Relaxed structures from a DFT study of these cases:
- bis(tert-butylimido)bis(dimethylamido)molybdenum adsorbed on a full inhibitor layer of pyridine (bound by pyridine → C5H4N* + ½ H2; 4.5 per nm²) on bare TiN(100)
- the reaction Mo(NtBu)2(NMe2)2 → Mo(NtBu)2(NMe2)* + NMe2* (Mo(NtBu)2(NMe2)2 = bis(tert-butylimido)bis(dimethylamido)molybdenum) at a full inhibitor layer of pyridine (bound by pyridine → C5H4N* + ½ H2; 4.5 per nm²) on bare TiN(100)
- the reaction [C5H4N]* + Mo(NtBu)2(NMe2)2 → NMe2* + [C5H4N]Mo(NtBu)2(NMe2)* (Mo(NtBu)2(NMe2)2 = bis(tert-butylimido)bis(dimethylamido)molybdenum) at a full inhibitor layer of pyridine (bound by pyridine → C5H4N* + ½ H2; 4.5 per nm²) on bare TiN(100)
- bis(tert-butylimido)bis(dimethylamido)molybdenum adsorbed on a full inhibitor layer of pyridine (bound by pyridine → C5H4N* + ½ H2; 4.5 per nm²), less one molecule per cell, on bare TiN(100)
- the reaction Mo(NtBu)2(NMe2)2 → Mo(NtBu)2(NMe2)* + NMe2* (Mo(NtBu)2(NMe2)2 = bis(tert-butylimido)bis(dimethylamido)molybdenum) at a full inhibitor layer of pyridine (bound by pyridine → C5H4N* + ½ H2; 4.5 per nm²), less one molecule per cell, on bare TiN(100)
- the reaction [C5H4N]* + Mo(NtBu)2(NMe2)2 → NMe2* + [C5H4N]Mo(NtBu)2(NMe2)* (Mo(NtBu)2(NMe2)2 = bis(tert-butylimido)bis(dimethylamido)molybdenum) at a full inhibitor layer of pyridine (bound by pyridine → C5H4N* + ½ H2; 4.5 per nm²), less one molecule per cell, on bare TiN(100)

They can include metastable forms and reference structures, such as a clean host or a free molecule. Learned potentials proposed many of the starting structures, and made any amorphous part.

A slab (C52H62MoN92Ti80), relaxed in r2SCAN+rVV10 with the first 80 atoms held:
287
Lattice="13.3585 0 0 0 13.3585 0 0 0 32.5" pbc="T T F"
N 0 0 6
N 6.679 0 6
Ti 4.676 0.668 6
Ti 11.355 0.668 6
N 2.672 1.336 6
N 9.351 1.336 6
Ti 0.668 2.004 6
Ti 7.347 2.004 6
N 5.343 2.672 6
N 12.023 2.672 6
Ti 3.34 3.34 6
Ti 10.019 3.34 6
N 1.336 4.008 6
N 8.015 4.008 6
Ti 6.011 4.676 6
Ti 12.691 4.676 6
N 4.008 5.343 6
N 10.687 5.343 6
Ti 2.004 6.011 6
Ti 8.683 6.011 6
N 0 6.679 6
N 6.679 6.679 6
Ti 4.676 7.347 6
Ti 11.355 7.347 6
N 2.672 8.015 6
N 9.351 8.015 6
Ti 0.668 8.683 6
Ti 7.347 8.683 6
N 5.343 9.351 6
N 12.023 9.351 6
Ti 3.34 10.019 6
Ti 10.019 10.019 6
N 1.336 10.687 6
N 8.015 10.687 6
Ti 6.011 11.355 6
Ti 12.691 11.355 6
N 4.008 12.023 6
N 10.687 12.023 6
Ti 2.004 12.691 6
Ti 8.683 12.691 6
Ti 0 0 8.112
Ti 6.679 0 8.112
N 4.676 0.668 8.112
N 11.355 0.668 8.112
Ti 2.672 1.336 8.112
Ti 9.351 1.336 8.112
N 0.668 2.004 8.112
N 7.347 2.004 8.112
Ti 5.343 2.672 8.112
Ti 12.023 2.672 8.112
N 3.34 3.34 8.112
N 10.019 3.34 8.112
Ti 1.336 4.008 8.112
Ti 8.015 4.008 8.112
N 6.011 4.676 8.112
N 12.691 4.676 8.112
Ti 4.008 5.343 8.112
Ti 10.687 5.343 8.112
N 2.004 6.011 8.112
N 8.683 6.011 8.112
Ti 0 6.679 8.112
Ti 6.679 6.679 8.112
N 4.676 7.347 8.112
N 11.355 7.347 8.112
Ti 2.672 8.015 8.112
Ti 9.351 8.015 8.112
N 0.668 8.683 8.112
N 7.347 8.683 8.112
Ti 5.343 9.351 8.112
Ti 12.023 9.351 8.112
N 3.34 10.019 8.112
N 10.019 10.019 8.112
Ti 1.336 10.687 8.112
Ti 8.015 10.687 8.112
N 6.011 11.355 8.112
N 12.691 11.355 8.112
Ti 4.008 12.023 8.112
Ti 10.687 12.023 8.112
N 2.004 12.691 8.112
N 8.683 12.691 8.112
Ti 4.674 0.656 10.237
Ti 11.372 0.674 10.22
N 9.349 1.337 10.248
Ti 7.327 2.004 10.228
N 12.028 2.681 10.243
Ti 10.022 3.353 10.23
N 8.022 4.014 10.242
Ti 6.03 4.665 10.224
Ti 12.714 4.67 10.227
N 10.689 5.358 10.25
Ti 1.977 6.006 10.226
Ti 8.659 6.038 10.225
N 6.673 6.676 10.241
N 13.356 6.683 10.241
Ti 4.682 7.338 10.23
Ti 11.366 7.373 10.246
N 2.675 8.007 10.246
Ti 0.674 8.68 10.229
Ti 7.362 8.683 10.239
Ti 3.317 10.02 10.23
Ti 10.01 10.037 10.242
N 1.331 10.687 10.24
Ti 12.688 11.349 10.236
Ti 6.026 11.37 10.248
N 4.006 12.016 10.246
N 10.683 12.032 10.243
Ti 1.994 12.699 10.25
Ti 8.673 12.669 10.236
N 6.681 0.001 10.252
N 2.671 1.322 10.267
Ti 0.668 1.995 10.252
N 5.336 2.666 10.251
Ti 3.328 3.301 10.256
N 1.34 3.993 10.258
N 4.002 5.328 10.251
N 9.358 8.027 10.252
N 5.341 9.353 10.255
N 12.02 9.357 10.258
N 8.012 10.683 10.264
N 13.356 13.357 10.259
N 4.685 0.662 12.233
Ti 9.356 1.355 12.233
Ti 3.999 5.326 12.235
Ti 10.694 5.366 12.234
N 0.671 8.681 12.216
Ti 5.333 9.341 12.243
N 12.676 11.376 12.23
N 11.336 0.73 12.255
N 0.682 1.959 12.321
N 7.39 2.042 12.263
Ti 8.031 4.031 12.349
N 5.982 4.641 12.28
N 12.686 4.727 12.268
N 2.024 5.961 12.274
N 8.715 6.04 12.279
N 7.304 8.65 12.278
N 10.046 10.041 12.327
Ti 4.011 12 12.349
N 1.966 12.656 12.313
Ti 6.695 0.013 12.422
Ti 5.34 2.664 12.369
Ti 12.007 2.705 12.402
N 10.023 3.36 12.414
Ti 1.341 3.971 12.382
Ti 0.014 6.693 12.416
Ti 6.654 6.658 12.406
N 4.669 7.328 12.406
N 11.36 7.354 12.431
Ti 2.686 7.996 12.352
Ti 9.347 8.028 12.366
Ti 12.027 9.369 12.385
N 3.339 10.008 12.409
Ti 1.347 10.672 12.414
N 6.013 11.344 12.423
Ti 10.663 12.038 12.405
N 8.679 12.703 12.409
Ti 13.323 13.353 12.394
Ti 2.683 1.29 12.47
N 3.337 3.324 12.453
Ti 7.998 10.67 12.45
C 6.493 0.885 14.436
N 5.772 2.053 14.435
C 12.68 3.2 14.436
N 7.764 4.745 14.422
C 0.813 7.082 14.437
N 2.078 7.608 14.396
N 8.941 8.611 14.44
N 12.694 9.799 14.41
C 0.587 10.346 14.436
N 3.783 12.603 14.391
C 11.265 12.59 14.427
C 3.142 0.45 14.519
N 0.609 3.679 14.461
C 6.99 5.884 14.453
C 8.248 9.8 14.496
N 12.52 13.136 14.467
H 4.795 11.006 15.216
H 8.874 3.327 15.42
H 9.789 6.995 15.405
H 3.758 8.301 15.373
H 10.974 9.303 15.409
C 4.268 11.931 15.44
H 4.968 3.641 15.481
C 8.271 4.222 15.54
C 2.764 7.881 15.511
C 9.254 7.931 15.548
C 11.973 9.685 15.527
C 13.022 0.233 15.617
C 7.076 0.487 15.642
H 0.666 0.638 15.573
C 5.556 2.729 15.567
H 10.966 2.764 15.641
C 11.982 3.143 15.644
C 1.197 4.001 15.617
H 2.217 4.375 15.552
H 9.529 12.127 15.577
C 10.513 12.575 15.604
H 7.702 12.966 15.646
C 6.629 6.377 15.709
C 0.244 6.88 15.695
C 1.109 10.712 15.677
H 2.098 11.143 15.724
C 2.972 0.92 15.828
H 12.596 6.475 15.757
H 5.989 7.253 15.765
C 7.814 10.215 15.761
H 7.199 11.104 15.837
H 2.481 1.875 15.984
C 4.109 12.373 16.738
C 12.314 0.215 16.808
C 6.874 1.194 16.819
C 6.071 2.324 16.786
C 12.581 3.498 16.847
C 0.547 3.91 16.839
C 8.016 4.754 16.795
C 2.234 7.67 16.769
C 8.936 8.382 16.818
C 12.445 10.063 16.768
C 0.372 10.578 16.844
C 11.021 13.075 16.797
C 3.427 0.209 16.932
C 7.142 5.828 16.88
C 0.943 7.165 16.858
C 8.176 9.539 16.922
H 11.799 9.982 17.633
H 4.512 11.796 17.561
H 12.774 0.609 17.706
H 7.334 0.868 17.748
H 5.887 2.91 17.675
H 1.053 4.212 17.748
H 8.456 4.299 17.674
H 4.742 4.589 17.693
H 3.048 5.107 17.715
H 9.242 7.811 17.686
H 2.801 7.902 17.661
H 10.424 13.055 17.704
H 12.029 3.437 17.78
H 6.882 6.251 17.845
H 0.509 6.989 17.836
H 0.784 10.901 17.795
H 3.271 0.596 17.934
H 7.866 9.907 17.895
C 3.987 5.124 18.268
H 4.3 6.165 18.36
H 4.663 8.674 18.504
H 2.727 10.248 18.828
H 2.48 2.937 18.963
H 12.313 5.759 19.012
H 4.178 2.454 19.065
H 12.408 8.159 19.074
H 5.709 9.753 19.436
C 5.011 8.916 19.51
C 3.394 3.038 19.551
C 3.81 4.51 19.657
C 3.079 10.481 19.834
H 3.727 11.359 19.782
H 5.922 4.085 19.936
H 5.548 8.052 19.909
C 12.713 5.736 20.037
C 12.867 8.134 20.073
H 0.198 8.974 20.149
H 13.27 4.808 20.168
N 0.205 6.882 20.286
C 5.119 4.624 20.447
N 2.768 5.229 20.352
C 3.837 9.287 20.425
H 3.213 2.624 20.544
H 5.406 5.672 20.544
H 2.216 10.726 20.457
N 2.919 8.189 20.556
H 11.854 5.722 20.724
H 12.061 8.273 20.808
Mo 2.049 6.717 20.96
H 5.001 4.204 21.448
C 4.367 9.641 21.822
H 5.075 10.471 21.766
H 4.869 8.778 22.262
H 3.542 9.929 22.475
N 2.042 6.519 22.915
H 2.73 4.551 23.05
H 1.356 8.493 23.125
C 2.478 5.385 23.7
C 1.685 7.654 23.74
H 3.36 5.639 24.307
H 2.537 7.992 24.348
H 1.688 5.063 24.393
H 0.866 7.397 24.426

A slab (C52H62MoN92Ti80), relaxed in r2SCAN+rVV10 with the first 80 atoms held:
287
Lattice="13.3585 0 0 0 13.3585 0 0 0 32.5" pbc="T T F"
N 0 0 6
N 6.679 0 6
Ti 4.676 0.668 6
Ti 11.355 0.668 6
N 2.672 1.336 6
N 9.351 1.336 6
Ti 0.668 2.004 6
Ti 7.347 2.004 6
N 5.343 2.672 6
N 12.023 2.672 6
Ti 3.34 3.34 6
Ti 10.019 3.34 6
N 1.336 4.008 6
N 8.015 4.008 6
Ti 6.011 4.676 6
Ti 12.691 4.676 6
N 4.008 5.343 6
N 10.687 5.343 6
Ti 2.004 6.011 6
Ti 8.683 6.011 6
N 0 6.679 6
N 6.679 6.679 6
Ti 4.676 7.347 6
Ti 11.355 7.347 6
N 2.672 8.015 6
N 9.351 8.015 6
Ti 0.668 8.683 6
Ti 7.347 8.683 6
N 5.343 9.351 6
N 12.023 9.351 6
Ti 3.34 10.019 6
Ti 10.019 10.019 6
N 1.336 10.687 6
N 8.015 10.687 6
Ti 6.011 11.355 6
Ti 12.691 11.355 6
N 4.008 12.023 6
N 10.687 12.023 6
Ti 2.004 12.691 6
Ti 8.683 12.691 6
Ti 0 0 8.112
Ti 6.679 0 8.112
N 4.676 0.668 8.112
N 11.355 0.668 8.112
Ti 2.672 1.336 8.112
Ti 9.351 1.336 8.112
N 0.668 2.004 8.112
N 7.347 2.004 8.112
Ti 5.343 2.672 8.112
Ti 12.023 2.672 8.112
N 3.34 3.34 8.112
N 10.019 3.34 8.112
Ti 1.336 4.008 8.112
Ti 8.015 4.008 8.112
N 6.011 4.676 8.112
N 12.691 4.676 8.112
Ti 4.008 5.343 8.112
Ti 10.687 5.343 8.112
N 2.004 6.011 8.112
N 8.683 6.011 8.112
Ti 0 6.679 8.112
Ti 6.679 6.679 8.112
N 4.676 7.347 8.112
N 11.355 7.347 8.112
Ti 2.672 8.015 8.112
Ti 9.351 8.015 8.112
N 0.668 8.683 8.112
N 7.347 8.683 8.112
Ti 5.343 9.351 8.112
Ti 12.023 9.351 8.112
N 3.34 10.019 8.112
N 10.019 10.019 8.112
Ti 1.336 10.687 8.112
Ti 8.015 10.687 8.112
N 6.011 11.355 8.112
N 12.691 11.355 8.112
Ti 4.008 12.023 8.112
Ti 10.687 12.023 8.112
N 2.004 12.691 8.112
N 8.683 12.691 8.112
Ti 4.676 0.656 10.237
Ti 11.371 0.673 10.218
N 9.348 1.337 10.247
Ti 7.327 2.003 10.227
N 5.336 2.666 10.249
N 12.028 2.68 10.239
Ti 10.02 3.352 10.228
N 8.021 4.014 10.242
Ti 6.029 4.666 10.224
Ti 12.713 4.669 10.223
N 10.688 5.358 10.247
Ti 1.978 6.006 10.227
Ti 8.658 6.038 10.223
N 6.672 6.677 10.241
N 13.356 6.683 10.236
Ti 4.68 7.34 10.233
Ti 11.365 7.374 10.243
N 9.357 8.028 10.25
Ti 0.675 8.68 10.231
Ti 7.36 8.685 10.24
Ti 3.318 10.019 10.233
Ti 10.01 10.038 10.243
N 1.332 10.686 10.239
Ti 12.688 11.348 10.235
N 4.008 12.016 10.249
N 10.683 12.033 10.243
Ti 1.997 12.698 10.248
Ti 8.671 12.67 10.237
N 6.681 0.001 10.255
N 2.671 1.322 10.265
Ti 0.668 1.994 10.25
Ti 3.328 3.302 10.255
N 1.34 3.994 10.258
N 4.002 5.328 10.251
N 2.675 8.007 10.255
N 5.34 9.354 10.258
N 12.02 9.357 10.259
N 8.012 10.684 10.266
Ti 6.025 11.37 10.251
N -0.001 13.356 10.257
N 4.688 0.664 12.234
Ti 9.355 1.357 12.233
Ti 3.999 5.325 12.236
Ti 10.692 5.362 12.23
N 0.671 8.678 12.219
Ti 5.331 9.341 12.248
N 12.677 11.376 12.228
N 11.337 0.729 12.254
N 0.682 1.958 12.316
N 7.39 2.043 12.262
Ti 8.031 4.032 12.348
N 5.982 4.643 12.28
N 12.682 4.724 12.265
N 2.022 5.96 12.274
N 8.716 6.04 12.274
N 7.305 8.652 12.281
N 10.049 10.043 12.324
N 1.969 12.657 12.313
Ti 6.695 0.017 12.43
Ti 5.34 2.666 12.365
Ti 12.005 2.701 12.393
N 10.021 3.36 12.411
Ti 1.338 3.973 12.382
Ti 0.002 6.692 12.403
Ti 6.655 6.661 12.403
N 4.667 7.328 12.412
N 11.357 7.353 12.427
Ti 2.678 7.987 12.372
Ti 9.351 8.024 12.361
Ti 12.028 9.377 12.389
N 3.34 10.007 12.415
Ti 1.354 10.669 12.408
N 6.014 11.345 12.428
Ti 4.013 12.003 12.357
Ti 10.663 12.043 12.406
N 8.68 12.704 12.412
Ti 13.328 13.349 12.391
Ti 2.682 1.293 12.463
N 3.336 3.325 12.451
Ti 8.001 10.669 12.453
C 6.495 0.911 14.447
N 5.774 2.079 14.428
C 12.669 3.177 14.424
N 7.775 4.76 14.42
C 7.004 5.9 14.446
C 0.76 7.044 14.424
N 2.034 7.551 14.435
N 8.971 8.606 14.431
N 12.712 9.818 14.418
C 0.617 10.333 14.423
N 3.79 12.623 14.402
C 11.273 12.598 14.426
C 3.15 0.473 14.507
N 0.594 3.667 14.461
C 8.296 9.805 14.498
N 12.54 13.118 14.464
H 4.804 11.048 15.27
H 8.898 3.357 15.427
H 4.978 3.693 15.442
H 9.812 6.976 15.379
C 5.565 2.783 15.545
C 8.294 4.253 15.541
C 9.309 7.928 15.533
H 3.695 8.152 15.506
H 11 9.37 15.456
C 4.28 11.981 15.469
C 13.065 0.177 15.617
H 0.718 0.558 15.571
H 10.955 2.691 15.609
C 11.968 3.079 15.627
C 1.177 3.957 15.627
H 2.192 4.346 15.579
C 2.687 7.751 15.586
C 12.015 9.714 15.552
H 9.53 12.18 15.58
C 10.528 12.593 15.607
C 7.081 0.541 15.661
C 6.661 6.416 15.697
H 12.481 6.425 15.659
C 0.138 6.81 15.651
H 6.029 7.298 15.744
C 1.187 10.654 15.655
H 2.192 11.047 15.68
H 7.707 13.019 15.684
C 2.994 0.983 15.801
C 7.941 10.253 15.775
H 2.502 1.94 15.93
H 7.346 11.155 15.867
C 12.369 0.152 16.815
C 6.89 1.277 16.822
C 6.089 2.408 16.77
C 12.566 3.394 16.841
C 0.529 3.811 16.844
C 8.052 4.802 16.791
C 0.802 7.031 16.847
C 2.111 7.493 16.819
C 9.064 8.406 16.81
C 12.535 10.048 16.787
C 0.483 10.513 16.839
C 4.138 12.464 16.756
C 11.06 13.054 16.804
C 3.466 0.311 16.92
C 7.182 5.88 16.87
C 8.359 9.595 16.928
H 5.914 3.023 17.641
H 5.837 9.323 17.629
H 4.554 11.917 17.592
H 12.85 0.509 17.717
H 8.499 4.358 17.672
H 2.658 7.669 17.735
H 9.399 7.843 17.672
H 11.912 9.962 17.669
H 10.47 13.037 17.716
H 7.357 0.973 17.754
H 12.017 3.291 17.772
H 3.815 3.698 17.819
H 1.043 4.06 17.762
H 6.941 6.324 17.831
H 0.318 6.835 17.798
H 0.941 10.787 17.785
H 3.335 0.736 17.911
H 4.88 7.854 17.881
H 4.083 9.436 17.874
H 8.131 10.005 17.907
H 2.819 5.141 18.081
H 4.575 5.277 18.104
C 4.988 8.902 18.172
C 3.736 4.633 18.378
H 0.098 8.83 19.24
H 7.33 8.568 19.582
H 6.204 10.932 19.567
H 2.928 2.35 19.721
C 5.199 9.007 19.685
H 4.453 11.036 19.84
H 5.386 2.964 19.898
H 1.692 3.606 19.914
C 3.727 4.366 19.888
H 12.857 6.573 19.896
H 6.293 7.154 19.868
H 1.499 9.617 19.992
H 5.864 4.663 20.102
C 6.439 8.209 20.104
C 5.357 10.478 20.089
C 2.688 3.288 20.227
C 0.672 8.933 20.171
C 5.112 3.915 20.362
N 4.055 8.469 20.376
N 3.354 5.574 20.572
N 1.169 7.647 20.611
C 0.104 6.686 20.808
H 0.005 9.381 20.923
H 0.509 5.709 21.071
Mo 3.032 7.221 21.08
H 6.599 8.296 21.18
H 5.526 10.561 21.164
H 2.667 3.108 21.303
H 5.118 3.784 21.446
H 12.783 7.002 21.613
N 3.316 7.265 23.026
H 3.61 9.341 23.053
H 3.149 5.202 23.34
C 3.595 8.495 23.738
C 3.33 6.115 23.904
H 4.569 8.443 24.247
H 4.3 6.024 24.415
H 2.833 8.69 24.506
H 2.559 6.2 24.683

A slab (C47H58MoN91Ti80), relaxed in r2SCAN+rVV10 with the first 80 atoms held:
277
Lattice="13.3585 0 0 0 13.3585 0 0 0 32.5" pbc="T T F"
N 0 0 6
N 6.679 0 6
Ti 4.676 0.668 6
Ti 11.355 0.668 6
N 2.672 1.336 6
N 9.351 1.336 6
Ti 0.668 2.004 6
Ti 7.347 2.004 6
N 5.343 2.672 6
N 12.023 2.672 6
Ti 3.34 3.34 6
Ti 10.019 3.34 6
N 1.336 4.008 6
N 8.015 4.008 6
Ti 6.011 4.676 6
Ti 12.691 4.676 6
N 4.008 5.343 6
N 10.687 5.343 6
Ti 2.004 6.011 6
Ti 8.683 6.011 6
N 0 6.679 6
N 6.679 6.679 6
Ti 4.676 7.347 6
Ti 11.355 7.347 6
N 2.672 8.015 6
N 9.351 8.015 6
Ti 0.668 8.683 6
Ti 7.347 8.683 6
N 5.343 9.351 6
N 12.023 9.351 6
Ti 3.34 10.019 6
Ti 10.019 10.019 6
N 1.336 10.687 6
N 8.015 10.687 6
Ti 6.011 11.355 6
Ti 12.691 11.355 6
N 4.008 12.023 6
N 10.687 12.023 6
Ti 2.004 12.691 6
Ti 8.683 12.691 6
Ti 0 0 8.112
Ti 6.679 0 8.112
N 4.676 0.668 8.112
N 11.355 0.668 8.112
Ti 2.672 1.336 8.112
Ti 9.351 1.336 8.112
N 0.668 2.004 8.112
N 7.347 2.004 8.112
Ti 5.343 2.672 8.112
Ti 12.023 2.672 8.112
N 3.34 3.34 8.112
N 10.019 3.34 8.112
Ti 1.336 4.008 8.112
Ti 8.015 4.008 8.112
N 6.011 4.676 8.112
N 12.691 4.676 8.112
Ti 4.008 5.343 8.112
Ti 10.687 5.343 8.112
N 2.004 6.011 8.112
N 8.683 6.011 8.112
Ti 0 6.679 8.112
Ti 6.679 6.679 8.112
N 4.676 7.347 8.112
N 11.355 7.347 8.112
Ti 2.672 8.015 8.112
Ti 9.351 8.015 8.112
N 0.668 8.683 8.112
N 7.347 8.683 8.112
Ti 5.343 9.351 8.112
Ti 12.023 9.351 8.112
N 3.34 10.019 8.112
N 10.019 10.019 8.112
Ti 1.336 10.687 8.112
Ti 8.015 10.687 8.112
N 6.011 11.355 8.112
N 12.691 11.355 8.112
Ti 4.008 12.023 8.112
Ti 10.687 12.023 8.112
N 2.004 12.691 8.112
N 8.683 12.691 8.112
Ti 4.681 0.658 10.238
Ti 11.37 0.673 10.228
Ti 7.329 2.002 10.228
Ti 10.026 3.349 10.235
N 8.023 4.012 10.241
Ti 6.03 4.669 10.227
Ti 12.717 4.671 10.229
N 10.688 5.348 10.249
Ti 1.98 6.01 10.236
Ti 8.657 6.036 10.224
N 6.671 6.676 10.247
N 13.354 6.676 10.241
Ti 4.675 7.338 10.238
Ti 11.355 7.345 10.235
N 2.677 8.007 10.245
Ti 0.681 8.647 10.204
Ti 7.353 8.678 10.244
N 12.015 9.354 10.238
Ti 3.346 10.013 10.23
Ti 9.986 10.043 10.223
N 1.334 10.69 10.233
Ti 6.026 11.375 10.25
Ti 12.667 11.376 10.215
N 4.009 12.018 10.249
N 10.681 12.033 10.244
Ti 2.007 12.727 10.231
Ti 8.68 12.673 10.242
N 6.684 0.001 10.258
N 13.356 0 10.253
N 2.674 1.332 10.26
N 9.351 1.336 10.253
Ti 0.659 1.992 10.255
N 5.337 2.669 10.251
N 12.028 2.678 10.251
Ti 3.328 3.304 10.257
N 1.34 3.995 10.261
N 4.002 5.329 10.257
N 9.353 8.026 10.251
N 5.346 9.353 10.258
N 8.004 10.684 10.261
N 4.689 0.662 12.238
Ti 9.36 1.347 12.24
Ti 3.999 5.334 12.244
Ti 10.692 5.359 12.236
N 0.646 8.723 12.24
Ti 12.02 9.35 12.215
Ti 1.342 10.683 12.204
N 11.343 0.706 12.296
N 0.687 1.961 12.319
N 7.392 2.04 12.265
Ti 8.032 4.025 12.346
N 5.985 4.647 12.291
N 12.679 4.718 12.281
N 2.016 5.979 12.315
N 8.72 6.042 12.27
N 7.308 8.648 12.292
Ti 5.329 9.338 12.251
N 10.045 10.043 12.291
N 12.706 11.315 12.267
N 1.962 12.66 12.294
Ti 6.693 0.018 12.44
Ti 5.344 2.668 12.367
Ti 12.019 2.685 12.422
N 3.339 3.33 12.445
N 10.025 3.353 12.414
Ti 1.333 3.986 12.384
Ti 0.01 6.689 12.411
Ti 6.665 6.658 12.422
N 4.669 7.332 12.416
N 11.354 7.357 12.41
Ti 2.664 8.007 12.353
Ti 9.356 8.038 12.366
N 3.328 10.014 12.4
Ti 7.99 10.677 12.44
N 6.009 11.348 12.431
Ti 4.006 12.005 12.357
Ti 10.674 12.02 12.412
N 8.683 12.702 12.419
Ti 13.329 13.339 12.381
Ti 2.681 1.303 12.452
N 5.777 2.082 14.429
N 7.826 4.737 14.408
C 0.686 7.236 14.45
N 1.912 7.849 14.412
N 9.068 8.733 14.449
N 3.69 12.614 14.41
C 3.134 0.505 14.491
C 6.485 0.906 14.465
C 12.746 3.09 14.466
N 0.609 3.717 14.453
C 7.087 5.897 14.467
C 8.258 9.843 14.477
C 11.412 12.316 14.453
N 12.644 12.914 14.458
H 8.978 3.31 15.348
H 3.364 8.98 15.337
H 4.506 10.956 15.326
H 4.981 3.715 15.411
H 0.897 0.253 15.526
C 5.553 2.798 15.535
C 8.394 4.214 15.497
H 2.14 4.645 15.481
H 10.161 7.308 15.461
C 2.395 8.509 15.473
C 4.047 11.926 15.501
C 1.188 4.129 15.585
C 9.51 8.171 15.577
C 13.296 13.122 15.606
C 7.042 0.534 15.694
H 11.206 2.318 15.745
C 12.152 2.851 15.71
C 6.845 6.435 15.733
H 12.403 6.737 15.738
C 13.352 7.26 15.666
C 7.761 10.237 15.726
H 9.884 11.471 15.687
C 10.858 11.941 15.679
H 7.669 13.009 15.737
C 2.986 1.045 15.776
H 6.246 7.337 15.815
H 7.045 11.052 15.769
H 2.57 2.041 15.878
C 1.699 8.619 16.662
C 6.818 1.275 16.849
C 6.035 2.419 16.776
C 0.616 3.928 16.83
C 8.239 4.771 16.756
C 0.479 7.96 16.763
C 9.143 8.625 16.834
C 3.877 12.419 16.78
C 12.792 12.74 16.838
C 3.34 0.337 16.915
C 12.756 3.261 16.892
C 7.419 5.885 16.876
C 8.203 9.646 16.906
C 11.542 12.137 16.874
H 3.513 6.287 16.972
H 4.514 8.482 17.422
H 2.106 9.187 17.489
H 5.828 3.031 17.645
H 8.724 4.319 17.612
H 4.182 11.829 17.636
H 1.111 4.302 17.717
H 13.276 7.998 17.689
H 9.542 8.146 17.719
H 0.016 12.919 17.733
H 7.252 0.965 17.795
H 7.253 6.339 17.848
H 11.105 11.815 17.815
H 3.209 0.776 17.899
H 12.281 3.072 17.85
H 7.834 9.989 17.868
C 3.706 6.036 18.026
H 4.707 5.585 18.076
H 2.977 5.295 18.349
H 12.511 5.749 18.452
C 4.604 8.218 18.486
H 5.628 7.853 18.643
H 13.325 10.095 18.691
H 2.053 11.446 18.842
N 3.627 7.217 18.86
H 4.472 9.125 19.079
H 11.946 7.179 19.332
C 12.121 6.103 19.407
H 11.163 5.611 19.597
H 0.337 3.856 19.785
C 13.15 10.234 19.759
H 12.52 11.118 19.887
C 1.882 11.604 19.908
H 1.315 12.531 20.032
H 12.616 9.364 20.145
N 1.034 6.388 20.26
Mo 2.371 7.531 20.341
N 1.927 9.233 20.387
H 2.849 11.72 20.403
C 13.104 5.805 20.544
C 1.115 10.418 20.506
C 13.284 4.289 20.697
H 12.324 3.809 20.906
H 0.609 4.071 21.519
H 3.098 5.122 21.828
H 12.445 7.473 21.759
C 12.574 6.394 21.857
C 0.841 10.666 21.995
H 11.611 5.947 22.118
N 3.271 7.202 22.06
H 0.228 11.561 22.124
H 0.316 9.813 22.429
H 1.776 10.807 22.539
C 3.446 5.853 22.558
H 3.628 9.193 22.591
H 13.281 6.205 22.668
H 4.505 5.646 22.767
C 3.753 8.192 22.998
H 4.819 8.038 23.218
H 2.887 5.698 23.493
H 3.21 8.131 23.953
